Relaxed structures: Ca2Pt3Cu

In Ca2Pt3Cu, one Cu atom in 4 was replaced by Li, Mn or Co. All runs used one cell of 24 atoms, in which the atoms and the lattice relaxed.

Ca2Pt3Cu (R-3m), relaxed in r2SCAN+rVV10:
{"group": "R-3m", "cell": {"a": 5.453, "c": 12.432}, "sites": [["Ca", "6c", 0, 0, 0.3745], ["Cu", "3a", 0, 0, 0], ["Pt", "9d", 0, 0.5, 0.5]]}

Ca2Pt3Cu (R-3m), relaxed in HISS:
{"group": "R-3m", "cell": {"a": 5.482, "c": 12.565}, "sites": [["Ca", "6c", 0, 0, 0.3745], ["Cu", "3a", 0, 0, 0], ["Pt", "9d", 0, 0.5, 0.5]]}

Li substituting for Cu in Ca2Pt3Cu (R-3m), 1 in 4, relaxed in r2SCAN:
{"group": "R-3m", "cell": {"a": 10.967, "c": 12.491}, "sites": [["Ca", "6c", 0, 0, 0.3757], ["Ca", "18h", 0.0021, 0.5011, 0.3745], ["Cu", "9e", 0, 0.5, 0], ["Li", "3a", 0, 0, 0], ["Pt", "18g", 0, 0.2509, 0.5], ["Pt", "18h", 0.083, 0.1661, 0.1679]]}

Li substituting for Cu in Ca2Pt3Cu (R-3m), 1 in 4, relaxed in PBEsol:
{"group": "R-3m", "cell": {"a": 10.877, "c": 12.456}, "sites": [["Ca", "6c", 0, 0, 0.376], ["Ca", "18h", 0.0023, 0.5012, 0.3747], ["Cu", "9e", 0, 0.5, 0], ["Li", "3a", 0, 0, 0], ["Pt", "18g", 0, 0.2509, 0.5], ["Pt", "18h", 0.083, 0.1661, 0.168]]}

Li substituting for Cu in Ca2Pt3Cu (R-3m), 1 in 4, relaxed in r2SCAN+rVV10:
{"group": "R-3m", "cell": {"a": 10.922, "c": 12.428}, "sites": [["Ca", "6c", 0, 0, 0.3757], ["Ca", "18h", 0.002, 0.501, 0.3746], ["Cu", "9e", 0, 0.5, 0], ["Li", "3a", 0, 0, 0], ["Pt", "18g", 0, 0.2509, 0.5], ["Pt", "18h", 0.083, 0.1661, 0.1677]]}

Li substituting for Cu in Ca2Pt3Cu (R-3m), 1 in 4, relaxed in HSE06:
{"group": "R-3m", "cell": {"a": 10.989, "c": 12.57}, "sites": [["Ca", "6c", 0, 0, 0.3755], ["Ca", "18h", 0.0023, 0.5012, 0.3748], ["Cu", "9e", 0, 0.5, 0], ["Li", "3a", 0, 0, 0], ["Pt", "18g", 0, 0.2508, 0.5], ["Pt", "18h", 0.0831, 0.1662, 0.1669]]}

Li substituting for Cu in Ca2Pt3Cu (R-3m), 1 in 4, relaxed in HISS:
{"group": "R-3m", "cell": {"a": 10.984, "c": 12.544}, "sites": [["Ca", "6c", 0, 0, 0.3755], ["Ca", "18h", 0.0025, 0.5013, 0.3747], ["Cu", "9e", 0, 0.5, 0], ["Li", "3a", 0, 0, 0], ["Pt", "18g", 0, 0.2508, 0.5], ["Pt", "18h", 0.0831, 0.1662, 0.1668]]}

Mn substituting for Cu in Ca2Pt3Cu (R-3m), 1 in 4, spin-polarized, relaxed in r2SCAN:
{"group": "R-3m", "cell": {"a": 11.015, "c": 12.46}, "sites": [["Ca", "6c", 0, 0, 0.3746], ["Ca", "18h", 0.0046, 0.5023, 0.3746], ["Cu", "9e", 0, 0.5, 0], ["Mn", "3a", 0, 0, 0], ["Pt", "18g", 0, 0.2498, 0.5], ["Pt", "18h", 0.0844, 0.1688, 0.165]]}

Mn substituting for Cu in Ca2Pt3Cu (R-3m), 1 in 4, spin-polarized, relaxed in PBEsol:
{"group": "R-3m", "cell": {"a": 10.902, "c": 12.422}, "sites": [["Ca", "6c", 0, 0, 0.3744], ["Ca", "18h", 0.004, 0.502, 0.375], ["Cu", "9e", 0, 0.5, 0], ["Mn", "3a", 0, 0, 0], ["Pt", "18g", 0, 0.2498, 0.5], ["Pt", "18h", 0.0842, 0.1684, 0.1636]]}

Mn substituting for Cu in Ca2Pt3Cu (R-3m), 1 in 4, spin-polarized, relaxed in r2SCAN+rVV10:
{"group": "R-3m", "cell": {"a": 10.968, "c": 12.403}, "sites": [["Ca", "6c", 0, 0, 0.3747], ["Ca", "18h", 0.0046, 0.5023, 0.3748], ["Cu", "9e", 0, 0.5, 0], ["Mn", "3a", 0, 0, 0], ["Pt", "18g", 0, 0.2498, 0.5], ["Pt", "18h", 0.0844, 0.1688, 0.1651]]}

Mn substituting for Cu in Ca2Pt3Cu (R-3m), 1 in 4, spin-polarized, relaxed in HSE06:
{"group": "R-3m", "cell": {"a": 11.052, "c": 12.542}, "sites": [["Ca", "6c", 0, 0, 0.3751], ["Ca", "18h", 0.0053, 0.5026, 0.3747], ["Cu", "9e", 0, 0.5, 0], ["Mn", "3a", 0, 0, 0], ["Pt", "18g", 0, 0.2499, 0.5], ["Pt", "18h", 0.0844, 0.1688, 0.1656]]}

Mn substituting for Cu in Ca2Pt3Cu (R-3m), 1 in 4, spin-polarized, relaxed in HISS:
{"group": "R-3m", "cell": {"a": 11.049, "c": 12.522}, "sites": [["Ca", "6c", 0, 0, 0.3753], ["Ca", "18h", 0.0057, 0.5028, 0.3746], ["Cu", "9e", 0, 0.5, 0], ["Mn", "3a", 0, 0, 0], ["Pt", "18g", 0, 0.2499, 0.5], ["Pt", "18h", 0.0845, 0.1689, 0.1659]]}

Co substituting for Cu in Ca2Pt3Cu (R-3m), 1 in 4, spin-polarized, relaxed in r2SCAN:
{"group": "R-3m", "cell": {"a": 10.962, "c": 12.464}, "sites": [["Ca", "6c", 0, 0, 0.3737], ["Ca", "18h", 0.0013, 0.5007, 0.3743], ["Co", "3a", 0, 0, 0], ["Cu", "9e", 0, 0.5, 0], ["Pt", "18g", 0, 0.2501, 0.5], ["Pt", "18h", 0.0837, 0.1673, 0.1645]]}

Co substituting for Cu in Ca2Pt3Cu (R-3m), 1 in 4, spin-polarized, relaxed in PBEsol:
{"group": "R-3m", "cell": {"a": 10.851, "c": 12.429}, "sites": [["Ca", "6c", 0, 0, 0.3734], ["Ca", "18h", 0.0007, 0.5004, 0.3749], ["Co", "3a", 0, 0, 0], ["Cu", "9e", 0, 0.5, 0], ["Pt", "18g", 0, 0.2495, 0.5], ["Pt", "18h", 0.0835, 0.1671, 0.1629]]}

Co substituting for Cu in Ca2Pt3Cu (R-3m), 1 in 4, spin-polarized, relaxed in r2SCAN+rVV10:
{"group": "R-3m", "cell": {"a": 10.916, "c": 12.406}, "sites": [["Ca", "6c", 0, 0, 0.3738], ["Ca", "18h", 0.0014, 0.5007, 0.3745], ["Co", "3a", 0, 0, 0], ["Cu", "9e", 0, 0.5, 0], ["Pt", "18g", 0, 0.2501, 0.5], ["Pt", "18h", 0.0837, 0.1673, 0.1645]]}

Co substituting for Cu in Ca2Pt3Cu (R-3m), 1 in 4, spin-polarized, relaxed in HSE06:
{"group": "R-3m", "cell": {"a": 10.988, "c": 12.571}, "sites": [["Ca", "6c", 0, 0, 0.3743], ["Ca", "18h", 0.0013, 0.5006, 0.3744], ["Co", "3a", 0, 0, 0], ["Cu", "9e", 0, 0.5, 0], ["Pt", "18g", 0, 0.2503, 0.5], ["Pt", "18h", 0.0836, 0.1673, 0.1656]]}

Co substituting for Cu in Ca2Pt3Cu (R-3m), 1 in 4, spin-polarized, relaxed in HISS:
{"group": "R-3m", "cell": {"a": 10.977, "c": 12.563}, "sites": [["Ca", "6c", 0, 0, 0.3744], ["Ca", "18h", 0.0011, 0.5005, 0.3743], ["Co", "3a", 0, 0, 0], ["Cu", "9e", 0, 0.5, 0], ["Pt", "18g", 0, 0.2502, 0.5], ["Pt", "18h", 0.0836, 0.1672, 0.1663]]}
